Relaxed structures from a DFT study of an adlayer of atomic C on Si/Ti-terminated Ti5Si3(0001)

They can include metastable forms and reference structures, such as a clean host or a free molecule. Learned potentials proposed many of the starting structures, and made any amorphous part.

A slab (CSi36Ti54, net moment 2 μB), relaxed in rev-vdW-DF2 with the first 48 atoms held:
91
Lattice="12.894 0 0 -6.447 11.1665 0 0 0 22.5" pbc="T T F"
Si 6.447 0.807 6
Si 2.525 1.458 6
Si 10.369 1.458 6
Ti 0 1.858 6
Ti 4.838 2.793 6
Ti 8.056 2.793 6
Si 0 4.529 6
Si 3.922 5.18 6
Si 8.972 5.18 6
Ti 6.447 5.58 6
Ti -1.609 6.515 6
Ti 1.609 6.515 6
Si 6.447 8.251 6
Si -2.525 8.902 6
Si 2.525 8.902 6
Ti 0 9.303 6
Ti -4.838 10.237 6
Ti 4.838 10.237 6
Ti 4.298 0 7.276
Ti 8.596 0 7.276
Ti -2.149 3.722 7.276
Ti 2.149 3.722 7.276
Ti -4.298 7.444 7.276
Ti 4.298 7.444 7.276
Ti 1.609 0.929 8.552
Ti 11.285 0.929 8.552
Ti 6.447 1.864 8.552
Si 3.922 2.264 8.552
Si 8.972 2.264 8.552
Si 0 2.915 8.552
Ti 4.838 4.651 8.552
Ti 8.056 4.651 8.552
Ti 0 5.586 8.552
Si -2.525 5.987 8.552
Si 2.525 5.987 8.552
Si 6.447 6.637 8.552
Ti -1.609 8.373 8.552
Ti 1.609 8.373 8.552
Ti 6.447 9.308 8.552
Si -3.922 9.709 8.552
Si 3.922 9.709 8.552
Si 0 10.36 8.552
Ti 4.298 0 9.829
Ti 8.596 0 9.829
Ti -2.149 3.722 9.829
Ti 2.149 3.722 9.829
Ti -4.298 7.444 9.829
Ti 4.298 7.444 9.829
Si 6.447 0.766 11.105
Si 2.587 1.494 11.104
Si 10.306 1.494 11.104
Ti 0 1.797 11.096
Ti 4.876 2.815 11.077
Ti 8.018 2.815 11.076
Si 0 4.486 11.101
Si 3.886 5.2 11.106
Si 9.007 5.2 11.105
Ti 6.447 5.536 11.077
Ti -1.579 6.533 11.073
Ti 1.578 6.533 11.071
Si 6.447 8.179 11.104
Si -2.563 8.924 11.101
Si 2.562 8.924 11.101
Ti 0 9.267 11.073
Ti -4.891 10.268 11.095
Ti 4.891 10.268 11.096
C 0 0 12.357
Ti -2.135 3.709 12.541
Ti 2.135 3.706 12.541
Ti -4.304 7.462 12.541
Ti 4.305 7.464 12.541
Ti -2.168 11.163 12.541
Ti 2.168 11.161 12.541
Ti 1.536 0.886 13.465
Ti 11.359 0.886 13.466
Ti 6.448 1.842 13.471
Ti 4.819 4.662 13.47
Ti 8.075 4.661 13.471
Ti 0 5.589 13.472
Ti -1.605 8.371 13.471
Ti 1.607 8.372 13.472
Ti 6.448 9.393 13.465
Si -2.499 6.002 13.649
Si 2.5 6.001 13.645
Si 0 10.33 13.649
Si 3.956 2.284 13.666
Si 8.94 2.283 13.663
Si 0 2.927 13.727
Si 6.447 6.598 13.666
Si -3.91 9.702 13.725
Si 3.912 9.703 13.727

A slab (CSi36Ti54, net moment 2.9 μB), relaxed in rev-vdW-DF2 with the first 48 atoms held:
91
Lattice="12.894 0 0 -6.447 11.1665 0 0 0 22.5" pbc="T T F"
Si 6.447 0.807 6
Si 2.525 1.458 6
Si 10.369 1.458 6
Ti 0 1.858 6
Ti 4.838 2.793 6
Ti 8.056 2.793 6
Si 0 4.529 6
Si 3.922 5.18 6
Si 8.972 5.18 6
Ti 6.447 5.58 6
Ti -1.609 6.515 6
Ti 1.609 6.515 6
Si 6.447 8.251 6
Si -2.525 8.902 6
Si 2.525 8.902 6
Ti 0 9.303 6
Ti -4.838 10.237 6
Ti 4.838 10.237 6
Ti 4.298 0 7.276
Ti 8.596 0 7.276
Ti -2.149 3.722 7.276
Ti 2.149 3.722 7.276
Ti -4.298 7.444 7.276
Ti 4.298 7.444 7.276
Ti 1.609 0.929 8.552
Ti 11.285 0.929 8.552
Ti 6.447 1.864 8.552
Si 3.922 2.264 8.552
Si 8.972 2.264 8.552
Si 0 2.915 8.552
Ti 4.838 4.651 8.552
Ti 8.056 4.651 8.552
Ti 0 5.586 8.552
Si -2.525 5.987 8.552
Si 2.525 5.987 8.552
Si 6.447 6.637 8.552
Ti -1.609 8.373 8.552
Ti 1.609 8.373 8.552
Ti 6.447 9.308 8.552
Si -3.922 9.709 8.552
Si 3.922 9.709 8.552
Si 0 10.36 8.552
Ti 4.298 0 9.829
Ti 8.596 0 9.829
Ti -2.149 3.722 9.829
Ti 2.149 3.722 9.829
Ti -4.298 7.444 9.829
Ti 4.298 7.444 9.829
Si 2.489 1.436 11.012
Ti -0.037 1.809 11.042
Ti 4.862 2.808 10.988
Ti -4.898 10.23 11.042
Si 6.453 0.761 11.139
Si 10.321 1.478 11.105
Ti 8.027 2.812 11.075
Si 3.885 5.208 11.138
Si 9 5.196 11.088
Ti 6.449 5.545 11.074
Ti -1.568 6.539 11.108
Ti 1.579 6.524 11.054
Si 6.44 8.199 11.105
Si 2.548 8.916 11.098
Ti -0.008 9.273 11.053
Ti 4.872 10.257 11.105
Si 0.02 4.46 11.151
Si -2.574 8.953 11.151
Ti 10.718 3.748 12.536
Ti 8.606 7.407 12.537
Ti 4.293 7.471 12.545
Ti 2.172 11.15 12.546
Ti 4.176 0.342 12.614
Ti 2.385 3.446 12.614
C 4.43 2.558 12.944
Ti 1.538 8.332 13.439
Ti 1.44 0.83 13.463
Ti 11.251 0.956 13.494
Ti 6.364 1.974 13.516
Ti 4.891 4.526 13.515
Ti 8.061 4.654 13.491
Ti 0.018 5.567 13.499
Ti -1.613 8.396 13.498
Ti 6.454 9.267 13.493
Si 0.008 2.92 13.573
Si 2.539 5.909 13.57
Si -3.912 9.711 13.573
Si -0.06 10.412 13.568
Si 8.924 2.276 13.654
Si -2.467 6.019 13.714
Si 6.433 6.591 13.653
Si 3.948 9.724 13.71
Si 3.713 2.142 14.603

A slab (C3Si36Ti54, net moment 2.4 μB), relaxed in rev-vdW-DF2 with the first 48 atoms held:
93
Lattice="12.894 0 0 -6.447 11.1665 0 0 0 22.5" pbc="T T F"
Si 6.447 0.807 6
Si 2.525 1.458 6
Si 10.369 1.458 6
Ti 0 1.858 6
Ti 4.838 2.793 6
Ti 8.056 2.793 6
Si 0 4.529 6
Si 3.922 5.18 6
Si 8.972 5.18 6
Ti 6.447 5.58 6
Ti -1.609 6.515 6
Ti 1.609 6.515 6
Si 6.447 8.251 6
Si -2.525 8.902 6
Si 2.525 8.902 6
Ti 0 9.303 6
Ti -4.838 10.237 6
Ti 4.838 10.237 6
Ti 4.298 0 7.276
Ti 8.596 0 7.276
Ti -2.149 3.722 7.276
Ti 2.149 3.722 7.276
Ti -4.298 7.444 7.276
Ti 4.298 7.444 7.276
Ti 1.609 0.929 8.552
Ti 11.285 0.929 8.552
Ti 6.447 1.864 8.552
Si 3.922 2.264 8.552
Si 8.972 2.264 8.552
Si 0 2.915 8.552
Ti 4.838 4.651 8.552
Ti 8.056 4.651 8.552
Ti 0 5.586 8.552
Si -2.525 5.987 8.552
Si 2.525 5.987 8.552
Si 6.447 6.637 8.552
Ti -1.609 8.373 8.552
Ti 1.609 8.373 8.552
Ti 6.447 9.308 8.552
Si -3.922 9.709 8.552
Si 3.922 9.709 8.552
Si 0 10.36 8.552
Ti 4.298 0 9.829
Ti 8.596 0 9.829
Ti -2.149 3.722 9.829
Ti 2.149 3.722 9.829
Ti -4.298 7.444 9.829
Ti 4.298 7.444 9.829
Si 2.527 1.459 11.002
Ti 4.856 2.804 10.989
Si 6.452 0.746 11.149
Si 10.285 1.497 11.127
Ti -0.029 1.749 11.063
Ti 8.014 2.819 11.066
Si 3.871 5.216 11.149
Si 9.01 5.202 11.107
Ti 6.448 5.532 11.065
Ti -1.558 6.545 11.102
Ti 1.541 6.533 11.079
Si 6.439 8.16 11.126
Si 2.576 8.932 11.114
Ti -0.019 9.235 11.079
Ti -4.948 10.268 11.063
Ti 4.874 10.259 11.106
Si 0.028 4.4 11.179
Si -2.623 8.992 11.179
C 0 7.444 12.352
C 6.416 11.149 12.351
Ti -2.161 3.744 12.54
Ti -4.286 7.425 12.54
Ti 4.281 7.474 12.546
Ti 2.165 11.137 12.547
Ti 4.178 0.329 12.611
Ti 2.374 3.454 12.611
C 4.422 2.553 12.934
Ti 1.462 0.844 13.525
Ti 11.346 0.885 13.475
Ti 6.373 1.99 13.513
Ti 4.911 4.524 13.512
Ti 8.054 4.649 13.495
Ti 0.015 5.679 13.468
Ti -1.52 8.34 13.468
Ti 1.523 8.324 13.476
Ti 6.44 9.384 13.475
Si 8.937 2.269 13.627
Si 0.021 2.969 13.597
Si 2.584 5.882 13.599
Si 6.433 6.604 13.628
Si -3.865 9.7 13.598
Si -0.061 10.461 13.602
Si -2.521 5.99 13.744
Si 3.895 9.693 13.753
Si 3.746 2.163 14.615

A slab (C3Si36Ti54, net moment 1.6 μB), relaxed in rev-vdW-DF2 with the first 48 atoms held:
93
Lattice="12.894 0 0 -6.447 11.1665 0 0 0 22.5" pbc="T T F"
Si 6.447 0.807 6
Si 2.525 1.458 6
Si 10.369 1.458 6
Ti 0 1.858 6
Ti 4.838 2.793 6
Ti 8.056 2.793 6
Si 0 4.529 6
Si 3.922 5.18 6
Si 8.972 5.18 6
Ti 6.447 5.58 6
Ti -1.609 6.515 6
Ti 1.609 6.515 6
Si 6.447 8.251 6
Si -2.525 8.902 6
Si 2.525 8.902 6
Ti 0 9.303 6
Ti -4.838 10.237 6
Ti 4.838 10.237 6
Ti 4.298 0 7.276
Ti 8.596 0 7.276
Ti -2.149 3.722 7.276
Ti 2.149 3.722 7.276
Ti -4.298 7.444 7.276
Ti 4.298 7.444 7.276
Ti 1.609 0.929 8.552
Ti 11.285 0.929 8.552
Ti 6.447 1.864 8.552
Si 3.922 2.264 8.552
Si 8.972 2.264 8.552
Si 0 2.915 8.552
Ti 4.838 4.651 8.552
Ti 8.056 4.651 8.552
Ti 0 5.586 8.552
Si -2.525 5.987 8.552
Si 2.525 5.987 8.552
Si 6.447 6.637 8.552
Ti -1.609 8.373 8.552
Ti 1.609 8.373 8.552
Ti 6.447 9.308 8.552
Si -3.922 9.709 8.552
Si 3.922 9.709 8.552
Si 0 10.36 8.552
Ti 4.298 0 9.829
Ti 8.596 0 9.829
Ti -2.149 3.722 9.829
Ti 2.149 3.722 9.829
Ti -4.298 7.444 9.829
Ti 4.298 7.444 9.829
Ti 0 1.813 11.012
Ti -4.877 10.26 11.012
Ti 4.877 10.26 11.012
Si 6.447 0.752 11.065
Ti 4.895 2.826 11.082
Ti 7.998 2.826 11.081
Si 3.874 5.208 11.065
Si 9.019 5.207 11.064
Ti 6.447 5.514 11.082
Ti -1.554 6.548 11.109
Ti 1.553 6.548 11.109
Ti 0 9.239 11.109
Si 2.571 1.484 11.163
Si 10.322 1.485 11.164
Si 0 4.439 11.165
Si 6.447 8.197 11.164
Si -2.603 8.947 11.164
Si 2.603 8.947 11.165
C 6.447 3.722 12.346
C 0 7.444 12.362
Ti 4.409 0.02 12.544
Ti 8.484 0.02 12.544
Ti 2.221 3.808 12.544
Ti 10.671 3.81 12.544
Ti 4.26 7.339 12.544
Ti 8.634 7.338 12.544
Ti 6.447 1.954 13.466
Si -0.001 3.003 13.458
Ti 4.917 4.606 13.467
Ti 7.978 4.606 13.466
Ti 0 5.687 13.487
Ti -1.522 8.323 13.486
Ti 1.522 8.323 13.487
Si -3.846 9.665 13.457
Si 3.845 9.666 13.458
Ti 1.511 0.874 13.552
Ti 11.383 0.873 13.554
Ti 6.446 9.421 13.553
Si 3.904 2.254 13.677
Si 8.991 2.253 13.677
Si 6.447 6.659 13.677
Si -2.515 5.992 13.832
Si 2.517 5.991 13.829
Si 0 10.349 13.831
C -6.446 11.165 14.426

A slab (C3Si36Ti54, net moment 2.1 μB), relaxed in rev-vdW-DF2 with the first 48 atoms held:
93
Lattice="12.894 0 0 -6.447 11.1665 0 0 0 22.5" pbc="T T F"
Si 6.447 0.807 6
Si 2.525 1.458 6
Si 10.369 1.458 6
Ti 0 1.858 6
Ti 4.838 2.793 6
Ti 8.056 2.793 6
Si 0 4.529 6
Si 3.922 5.18 6
Si 8.972 5.18 6
Ti 6.447 5.58 6
Ti -1.609 6.515 6
Ti 1.609 6.515 6
Si 6.447 8.251 6
Si -2.525 8.902 6
Si 2.525 8.902 6
Ti 0 9.303 6
Ti -4.838 10.237 6
Ti 4.838 10.237 6
Ti 4.298 0 7.276
Ti 8.596 0 7.276
Ti -2.149 3.722 7.276
Ti 2.149 3.722 7.276
Ti -4.298 7.444 7.276
Ti 4.298 7.444 7.276
Ti 1.609 0.929 8.552
Ti 11.285 0.929 8.552
Ti 6.447 1.864 8.552
Si 3.922 2.264 8.552
Si 8.972 2.264 8.552
Si 0 2.915 8.552
Ti 4.838 4.651 8.552
Ti 8.056 4.651 8.552
Ti 0 5.586 8.552
Si -2.525 5.987 8.552
Si 2.525 5.987 8.552
Si 6.447 6.637 8.552
Ti -1.609 8.373 8.552
Ti 1.609 8.373 8.552
Ti 6.447 9.308 8.552
Si -3.922 9.709 8.552
Si 3.922 9.709 8.552
Si 0 10.36 8.552
Ti 4.298 0 9.829
Ti 8.596 0 9.829
Ti -2.149 3.722 9.829
Ti 2.149 3.722 9.829
Ti -4.298 7.444 9.829
Ti 4.298 7.444 9.829
Si 6.447 0.721 11.122
Si 2.6 1.502 11.123
Si 10.291 1.503 11.126
Ti -0.001 1.787 11.087
Ti 4.901 2.831 11.085
Ti 7.99 2.832 11.083
Si 0 4.443 11.122
Si 3.844 5.225 11.126
Si 9.047 5.224 11.123
Ti 6.446 5.51 11.088
Ti -1.546 6.553 11.085
Ti 1.543 6.554 11.083
Si 6.447 8.166 11.122
Si -2.603 8.947 11.126
Si 2.6 8.946 11.123
Ti -0.001 9.231 11.087
Ti -4.904 10.276 11.083
Ti 4.901 10.276 11.085
C 0 0.001 12.355
C 6.447 3.723 12.355
C 0 7.445 12.355
Ti 4.3 0.004 12.543
Ti -2.147 3.726 12.543
Ti 2.146 3.72 12.543
Ti 4.3 7.448 12.543
Ti 8.593 7.442 12.543
Ti 2.146 11.165 12.543
Ti 1.534 0.886 13.467
Ti 11.362 0.885 13.468
Ti 6.447 1.952 13.467
Ti 4.915 4.607 13.468
Ti 7.981 4.608 13.468
Ti 0 5.674 13.467
Ti -1.532 8.329 13.468
Ti 1.534 8.33 13.467
Ti 6.447 9.396 13.468
Si 3.902 2.254 13.692
Si 8.995 2.252 13.683
Si -0.001 2.939 13.693
Si -2.545 5.976 13.692
Si 2.548 5.974 13.683
Si 6.446 6.661 13.694
Si -3.899 9.696 13.682
Si 3.902 9.698 13.691
Si -0.001 10.383 13.693

A slab (C6Si36Ti54, net moment 1 μB), relaxed in rev-vdW-DF2 with the first 48 atoms held:
96
Lattice="12.894 0 0 -6.447 11.1665 0 0 0 22.5" pbc="T T F"
Si 6.447 0.807 6
Si 2.525 1.458 6
Si 10.369 1.458 6
Ti 0 1.858 6
Ti 4.838 2.793 6
Ti 8.056 2.793 6
Si 0 4.529 6
Si 3.922 5.18 6
Si 8.972 5.18 6
Ti 6.447 5.58 6
Ti -1.609 6.515 6
Ti 1.609 6.515 6
Si 6.447 8.251 6
Si -2.525 8.902 6
Si 2.525 8.902 6
Ti 0 9.303 6
Ti -4.838 10.237 6
Ti 4.838 10.237 6
Ti 4.298 0 7.276
Ti 8.596 0 7.276
Ti -2.149 3.722 7.276
Ti 2.149 3.722 7.276
Ti -4.298 7.444 7.276
Ti 4.298 7.444 7.276
Ti 1.609 0.929 8.552
Ti 11.285 0.929 8.552
Ti 6.447 1.864 8.552
Si 3.922 2.264 8.552
Si 8.972 2.264 8.552
Si 0 2.915 8.552
Ti 4.838 4.651 8.552
Ti 8.056 4.651 8.552
Ti 0 5.586 8.552
Si -2.525 5.987 8.552
Si 2.525 5.987 8.552
Si 6.447 6.637 8.552
Ti -1.609 8.373 8.552
Ti 1.609 8.373 8.552
Ti 6.447 9.308 8.552
Si -3.922 9.709 8.552
Si 3.922 9.709 8.552
Si 0 10.36 8.552
Ti 4.298 0 9.829
Ti 8.596 0 9.829
Ti -2.149 3.722 9.829
Ti 2.149 3.722 9.829
Ti -4.298 7.444 9.829
Ti 4.298 7.444 9.829
Si 10.417 1.406 10.984
Si -2.589 8.922 11.035
Si 2.516 8.894 10.988
Si 2.641 1.517 11.127
Ti 0.064 1.737 11.076
Ti 4.937 2.839 11.078
Si -0.011 4.416 11.137
Si 3.846 5.231 11.125
Ti 6.451 5.481 11.083
Ti -1.573 6.532 11.093
Ti 1.495 6.531 11.071
Ti -0.045 9.189 11.063
Ti -4.88 10.261 11.058
Si 6.449 0.694 11.185
Si 9.042 5.221 11.171
Si 6.448 8.135 11.157
Ti 8.137 2.737 11.345
Ti 4.84 10.16 11.331
C -0.065 7.423 12.335
C -6.416 11.158 12.35
C 6.451 3.721 12.403
Ti 2.153 3.738 12.532
Ti 8.697 0.007 12.601
Ti 10.715 3.665 12.583
Ti 4.255 7.519 12.576
Ti -4.243 7.585 12.569
Ti -2.271 11.037 12.56
C 9.695 1.858 12.652
C 3.188 9.307 12.704
C -4.056 9.813 12.914
Ti 1.491 8.323 13.429
Ti 1.588 0.818 13.466
Ti 11.423 0.959 13.481
Ti 6.359 1.945 13.492
Ti 4.895 4.616 13.466
Ti 7.93 4.698 13.502
Ti -0.019 5.687 13.469
Ti -1.556 8.335 13.498
Ti 6.709 9.425 13.519
Si 3.863 2.218 13.647
Si 6.456 6.737 13.643
Si -0.014 10.414 13.629
Si 0.046 2.941 13.685
Si -2.59 5.973 13.67
Si 2.529 5.99 13.699
Si 4.23 9.766 14.147
Si 8.826 2.353 14.21
Si -3.7 9.652 14.706

A slab (C6Si36Ti54, net moment 1.1 μB), relaxed in rev-vdW-DF2 with the first 48 atoms held:
96
Lattice="12.894 0 0 -6.447 11.1665 0 0 0 22.5" pbc="T T F"
Si 6.447 0.807 6
Si 2.525 1.458 6
Si 10.369 1.458 6
Ti 0 1.858 6
Ti 4.838 2.793 6
Ti 8.056 2.793 6
Si 0 4.529 6
Si 3.922 5.18 6
Si 8.972 5.18 6
Ti 6.447 5.58 6
Ti -1.609 6.515 6
Ti 1.609 6.515 6
Si 6.447 8.251 6
Si -2.525 8.902 6
Si 2.525 8.902 6
Ti 0 9.303 6
Ti -4.838 10.237 6
Ti 4.838 10.237 6
Ti 4.298 0 7.276
Ti 8.596 0 7.276
Ti -2.149 3.722 7.276
Ti 2.149 3.722 7.276
Ti -4.298 7.444 7.276
Ti 4.298 7.444 7.276
Ti 1.609 0.929 8.552
Ti 11.285 0.929 8.552
Ti 6.447 1.864 8.552
Si 3.922 2.264 8.552
Si 8.972 2.264 8.552
Si 0 2.915 8.552
Ti 4.838 4.651 8.552
Ti 8.056 4.651 8.552
Ti 0 5.586 8.552
Si -2.525 5.987 8.552
Si 2.525 5.987 8.552
Si 6.447 6.637 8.552
Ti -1.609 8.373 8.552
Ti 1.609 8.373 8.552
Ti 6.447 9.308 8.552
Si -3.922 9.709 8.552
Si 3.922 9.709 8.552
Si 0 10.36 8.552
Ti 4.298 0 9.829
Ti 8.596 0 9.829
Ti -2.149 3.722 9.829
Ti 2.149 3.722 9.829
Ti -4.298 7.444 9.829
Ti 4.298 7.444 9.829
Si 2.552 1.474 11.009
Ti 4.872 2.813 11.044
Si 8.936 5.159 10.964
Si 2.484 8.878 10.961
Si 6.448 0.676 11.139
Ti -0.017 1.744 11.077
Ti 7.935 2.784 11.072
Si 3.809 5.245 11.139
Ti 6.378 5.48 11.072
Ti 1.464 6.524 11.067
Ti -0.065 9.173 11.067
Ti -4.945 10.279 11.077
Si 10.284 1.497 11.158
Si 0 4.398 11.188
Si 6.439 8.159 11.157
Si -2.639 8.968 11.19
Ti -1.693 6.467 11.317
Ti 4.772 10.2 11.336
C 6.453 3.726 12.287
C 0.002 0.001 12.403
C -0.043 7.42 12.379
Ti 4.241 0.233 12.574
Ti 2.322 3.557 12.575
Ti 10.698 3.791 12.592
Ti 8.631 7.368 12.591
Ti 4.273 7.521 12.571
C 3.214 9.3 12.634
Ti 2.202 11.106 12.572
C 9.637 5.564 12.656
C 4.207 2.429 12.945
Ti 1.537 8.332 13.443
Ti 1.542 0.89 13.509
Ti 11.414 0.979 13.5
Ti 6.365 1.99 13.472
Ti 4.905 4.518 13.471
Ti 7.95 4.589 13.473
Ti 0.101 5.665 13.491
Ti -1.49 8.421 13.491
Ti 6.556 9.395 13.499
Si 0.053 3.001 13.626
Si 2.6 5.929 13.638
Si -3.821 9.711 13.625
Si -0.012 10.453 13.638
Si 8.969 2.249 13.688
Si 6.431 6.643 13.689
Si -2.366 6.077 14.191
Si 4.086 9.803 14.183
Si 3.778 2.182 14.703

A slab (C6Si36Ti54, net moment 1.1 μB), relaxed in rev-vdW-DF2 with the first 48 atoms held:
96
Lattice="12.894 0 0 -6.447 11.1665 0 0 0 22.5" pbc="T T F"
Si 6.447 0.807 6
Si 2.525 1.458 6
Si 10.369 1.458 6
Ti 0 1.858 6
Ti 4.838 2.793 6
Ti 8.056 2.793 6
Si 0 4.529 6
Si 3.922 5.18 6
Si 8.972 5.18 6
Ti 6.447 5.58 6
Ti -1.609 6.515 6
Ti 1.609 6.515 6
Si 6.447 8.251 6
Si -2.525 8.902 6
Si 2.525 8.902 6
Ti 0 9.303 6
Ti -4.838 10.237 6
Ti 4.838 10.237 6
Ti 4.298 0 7.276
Ti 8.596 0 7.276
Ti -2.149 3.722 7.276
Ti 2.149 3.722 7.276
Ti -4.298 7.444 7.276
Ti 4.298 7.444 7.276
Ti 1.609 0.929 8.552
Ti 11.285 0.929 8.552
Ti 6.447 1.864 8.552
Si 3.922 2.264 8.552
Si 8.972 2.264 8.552
Si 0 2.915 8.552
Ti 4.838 4.651 8.552
Ti 8.056 4.651 8.552
Ti 0 5.586 8.552
Si -2.525 5.987 8.552
Si 2.525 5.987 8.552
Si 6.447 6.637 8.552
Ti -1.609 8.373 8.552
Ti 1.609 8.373 8.552
Ti 6.447 9.308 8.552
Si -3.922 9.709 8.552
Si 3.922 9.709 8.552
Si 0 10.36 8.552
Ti 4.298 0 9.829
Ti 8.596 0 9.829
Ti -2.149 3.722 9.829
Ti 2.149 3.722 9.829
Ti -4.298 7.444 9.829
Ti 4.298 7.444 9.829
Si 8.933 5.153 10.971
Si 2.506 8.884 10.972
Si 2.598 1.504 11.11
Ti 0 1.762 11.086
Ti 4.88 2.81 11.092
Ti 7.938 2.787 11.071
Si 3.822 5.233 11.141
Ti 6.393 5.483 11.067
Ti 1.468 6.536 11.076
Si 6.447 8.15 11.149
Si -2.6 8.917 11.071
Ti -0.052 9.17 11.07
Ti -4.893 10.264 11.067
Si 6.425 0.672 11.168
Si 10.296 1.498 11.157
Si -0.018 4.426 11.167
Ti -1.695 6.475 11.325
Ti 4.805 10.2 11.339
C 6.411 3.708 12.332
C -0.001 0.017 12.371
C -0.064 7.428 12.39
Ti 2.167 3.715 12.545
Ti -2.192 3.803 12.589
C 9.636 5.606 12.645
Ti -4.213 7.488 12.591
Ti 4.28 7.524 12.571
Ti -2.275 11.067 12.552
Ti 2.218 11.114 12.573
C 3.21 9.304 12.666
C -4.051 9.801 12.918
Ti 7.972 4.618 13.442
Ti 1.525 8.338 13.436
Ti 1.582 0.832 13.475
Ti 11.439 0.977 13.504
Ti 6.441 1.97 13.465
Ti 4.922 4.593 13.471
Ti 0.084 5.68 13.507
Ti -1.534 8.429 13.518
Ti 6.715 9.422 13.499
Si 0.001 10.437 13.624
Si 3.894 2.209 13.691
Si 8.993 2.263 13.704
Si 0.045 2.972 13.672
Si 2.586 5.988 13.681
Si 6.479 6.699 13.665
Si 4.207 9.779 14.136
Si -2.393 6.078 14.205
Si -3.705 9.636 14.714

A slab (C6Si36Ti54, net moment 1.1 μB), relaxed in rev-vdW-DF2 with the first 48 atoms held:
96
Lattice="12.894 0 0 -6.447 11.1665 0 0 0 22.5" pbc="T T F"
Si 6.447 0.807 6
Si 2.525 1.458 6
Si 10.369 1.458 6
Ti 0 1.858 6
Ti 4.838 2.793 6
Ti 8.056 2.793 6
Si 0 4.529 6
Si 3.922 5.18 6
Si 8.972 5.18 6
Ti 6.447 5.58 6
Ti -1.609 6.515 6
Ti 1.609 6.515 6
Si 6.447 8.251 6
Si -2.525 8.902 6
Si 2.525 8.902 6
Ti 0 9.303 6
Ti -4.838 10.237 6
Ti 4.838 10.237 6
Ti 4.298 0 7.276
Ti 8.596 0 7.276
Ti -2.149 3.722 7.276
Ti 2.149 3.722 7.276
Ti -4.298 7.444 7.276
Ti 4.298 7.444 7.276
Ti 1.609 0.929 8.552
Ti 11.285 0.929 8.552
Ti 6.447 1.864 8.552
Si 3.922 2.264 8.552
Si 8.972 2.264 8.552
Si 0 2.915 8.552
Ti 4.838 4.651 8.552
Ti 8.056 4.651 8.552
Ti 0 5.586 8.552
Si -2.525 5.987 8.552
Si 2.525 5.987 8.552
Si 6.447 6.637 8.552
Ti -1.609 8.373 8.552
Ti 1.609 8.373 8.552
Ti 6.447 9.308 8.552
Si -3.922 9.709 8.552
Si 3.922 9.709 8.552
Si 0 10.36 8.552
Ti 4.298 0 9.829
Ti 8.596 0 9.829
Ti -2.149 3.722 9.829
Ti 2.149 3.722 9.829
Ti -4.298 7.444 9.829
Ti 4.298 7.444 9.829
Si 3.937 5.162 10.978
Si 2.595 1.51 11.123
Si 10.303 1.495 11.128
Ti 0.001 1.784 11.085
Ti 4.947 2.798 11.075
Ti 8.012 2.811 11.101
Si 0.007 4.443 11.142
Si 9.044 5.204 11.09
Ti 6.491 5.459 11.061
Ti -1.581 6.532 11.104
Si 6.446 8.144 11.14
Si -2.606 8.951 11.118
Ti 0 9.188 11.066
Ti -4.911 10.274 11.081
Ti 4.898 10.259 11.087
Si 6.453 0.686 11.154
Si 2.586 8.931 11.152
Ti 1.635 6.496 11.304
C 6.509 3.7 12.345
C 12.889 0 12.353
C -0.067 7.431 12.353
Ti 4.252 0.027 12.537
Ti -2.169 3.779 12.528
Ti -4.232 7.396 12.508
Ti 8.602 0.008 12.557
Ti 2.18 3.787 12.577
Ti 4.238 7.377 12.57
C 3.24 5.572 12.663
C -2.828 5.79 12.746
Ti 4.954 4.598 13.422
Ti 1.52 0.886 13.47
Ti 11.363 0.876 13.48
Ti 6.471 1.982 13.478
Ti 8.088 4.663 13.475
Ti 1.424 8.41 13.513
Ti 6.435 9.401 13.462
Ti -0.253 5.738 13.619
Si 6.467 6.676 13.638
Ti -1.578 8.272 13.59
Si -0.05 10.443 13.623
Si 3.906 2.27 13.708
Si 9.03 2.262 13.701
Si -0.023 2.967 13.669
Si -3.92 9.682 13.677
Si 3.876 9.681 13.689
Si 2.29 6.055 14.149
Si -2.898 5.896 14.707
C -1.318 6.798 14.889
